Relaxed surfaces of HPdAu3 (P4/nmm)

Miller indices refer to the conventional cell with roughly a = 3.0 Å, c = 15.5 Å. A slab's termination, or an adsorbate's site, needn't be the most stable one. Unless it was free, the lattice is the bulk crystal's, which may come from another functional.

A (104) slab (30 Au, 10 H and 10 Pd atoms), relaxed in r2SCAN:
50
Lattice="3.0286 0 0 0 19.6526 0 0 0 25.0114" pbc="T T F"
H 0.757 19.573 6.993
H 2.271 17.191 7.124
Pd 0.757 16.307 7.618
Au 0.757 1.705 7.69
Au 2.271 13.867 7.736
Pd 2.271 18.885 7.712
Au 2.271 4.13 7.796
Au 0.757 6.561 7.823
Au 2.271 8.991 7.836
Au 0.757 11.422 7.81
H 0.757 16.449 9.332
Pd 0.757 14.579 10.031
Au 2.271 2.329 10.107
Pd 2.271 17.15 10.088
Au 0.757 19.526 10.069
Au 0.757 4.798 10.188
Au 2.271 7.257 10.228
Au 0.757 9.705 10.232
Au 2.271 12.151 10.179
H 2.271 15.445 10.635
H 0.757 14.489 11.847
Au 2.271 0.527 12.42
Au 0.757 17.738 12.432
Au 0.757 2.987 12.468
Au 2.271 5.464 12.543
Pd 0.757 12.765 12.503
Pd 2.271 15.339 12.508
Au 0.757 7.924 12.591
Au 2.271 10.366 12.579
H 2.271 13.614 13.164
H 0.757 12.659 14.377
Au 0.757 1.194 14.783
Au 2.271 3.653 14.823
Au 0.757 15.953 14.833
Au 2.271 18.398 14.78
Au 0.757 6.122 14.905
Au 2.271 8.577 14.943
Pd 0.757 10.953 14.924
Pd 2.271 13.525 14.981
H 2.271 11.654 15.679
Au 2.271 1.889 17.189
Au 0.757 4.321 17.216
Au 2.271 16.681 17.201
Au 0.757 19.112 17.176
Au 2.271 6.746 17.322
Pd 0.757 9.218 17.3
Au 0.757 14.236 17.275
Pd 2.271 11.796 17.394
H 0.757 10.912 17.888
H 2.271 8.53 18.018

A (103) slab (24 Au, 8 H and 8 Pd atoms), relaxed in r2SCAN with the first 15 atoms held:
40
Lattice="3.0286 0 0 0 17.9448 0 0 0 24.3929" pbc="T T F"
Au 2.271 17.916 10.418
H 0.757 12.194 10.571
Au 0.757 15.502 10.757
Pd 2.271 13.109 11.108
Pd 0.757 10.513 11.34
Au 2.271 8.12 11.691
H 2.271 11.428 11.877
Au 0.757 5.706 12.029
Au 2.271 3.284 12.363
Au 0.757 0.86 12.696
Au 2.271 16.382 13.03
H 0.757 10.661 13.183
Au 0.757 13.969 13.369
Pd 2.271 11.575 13.719
Pd 0.757 8.98 13.952
Au 2.271 5.993 7.36
Au 0.757 3.642 7.465
H 0.757 15.07 7.674
Au 2.271 1.321 7.814
H 2.271 12.814 8.115
Au 0.757 16.924 8.104
Pd 2.271 14.551 8.519
Pd 0.757 12.08 8.789
Au 2.271 9.733 9.065
Au 0.757 7.363 9.322
Au 2.271 4.806 9.842
Au 0.757 2.378 10.105
Au 2.271 6.641 14.286
Au 0.757 4.201 14.547
H 2.271 9.776 14.608
Au 2.271 1.6 15.056
Au 0.757 17.182 15.369
Au 2.271 14.843 15.68
Au 0.757 12.479 15.962
Pd 2.271 10.134 16.307
Pd 0.757 7.668 16.545
Au 2.271 5.302 16.911
Au 0.757 2.956 17.011
H 0.757 9.392 16.991
H 2.271 7.13 17.376

A (102) slab (24 Au, 8 H and 8 Pd atoms), relaxed in r2SCAN with the first 15 atoms held:
40
Lattice="3.0286 0 0 0 16.6179 0 0 0 25.5851" pbc="T T F"
Pd 2.271 14.569 10.707
Pd 0.757 12.043 11.344
Au 0.757 3.826 11.38
H 2.271 13.03 11.731
Au 2.271 1.487 12.091
Au 2.271 9.734 12.067
Au 0.757 7.404 12.781
Au 0.757 15.774 12.805
H 0.757 12.478 13.141
Au 2.271 5.064 13.491
Pd 2.271 13.465 13.527
Au 0.757 2.722 14.2
Pd 0.757 10.939 14.164
H 2.271 11.926 14.551
Au 2.271 8.63 14.887
H 0.757 15.558 7.237
Au 0.757 9.304 7.396
H 2.271 13.784 7.766
Au 2.271 7.002 7.886
Pd 2.271 15.503 8.039
Pd 0.757 13.108 8.527
Au 0.757 4.764 8.558
Au 2.271 2.518 9.218
Au 2.271 10.865 9.211
Au 0.757 0.27 9.951
Au 0.757 8.475 10.047
H 0.757 13.657 10.186
Au 2.271 6.141 10.693
Au 2.271 0.399 14.888
Au 0.757 14.673 15.556
Au 0.757 6.215 15.653
H 0.757 11.393 16.067
Au 2.271 3.959 16.358
Pd 2.271 12.32 16.419
Au 0.757 1.733 17.04
Pd 0.757 9.882 17.004
Au 2.271 7.625 17.545
H 2.271 10.718 17.482
Au 2.271 16.12 17.696
Au 0.757 13.838 18.23

A (101) slab (24 Au, 8 H and 8 Pd atoms), relaxed in r2SCAN with the first 22 atoms held:
40
Lattice="3.0286 0 0 0 15.7682 0 0 0 28.9566" pbc="T T F"
Pd 0.757 13.419 11.395
H 2.271 14.459 11.598
Au 2.271 7.519 11.783
Au 0.757 1.583 12.164
Au 2.271 11.277 12.519
Au 0.757 5.341 12.9
H 0.757 14.168 13.084
Pd 2.271 15.209 13.288
Au 0.757 9.111 13.638
Au 2.271 3.166 14.017
Pd 0.757 12.837 14.367
H 2.271 13.878 14.571
Au 2.271 6.937 14.755
Au 0.757 1.001 15.137
Au 2.271 10.695 15.491
Au 0.757 4.759 15.872
H 0.757 13.587 16.057
Pd 2.271 14.627 16.26
Au 0.757 8.53 16.61
Au 2.271 2.585 16.99
Pd 0.757 12.255 17.339
H 2.271 13.296 17.543
H 2.271 14.354 7.618
H 0.757 1.351 7.682
Pd 2.271 0.387 7.751
Pd 0.757 13.831 8.499
Au 0.757 2.26 9.308
Au 2.271 11.749 9.62
H 0.757 14.778 9.965
Pd 2.271 15.743 10.398
Au 0.757 9.607 10.654
Au 2.271 3.821 11.06
Au 2.271 6.432 17.696
Au 0.757 0.383 18.092
Au 2.271 10.19 18.443
Au 0.757 4.27 18.693
Au 0.757 8.122 19.591
Au 2.271 1.955 19.867
Au 2.271 6.016 20.632
Au 0.757 3.773 21.393
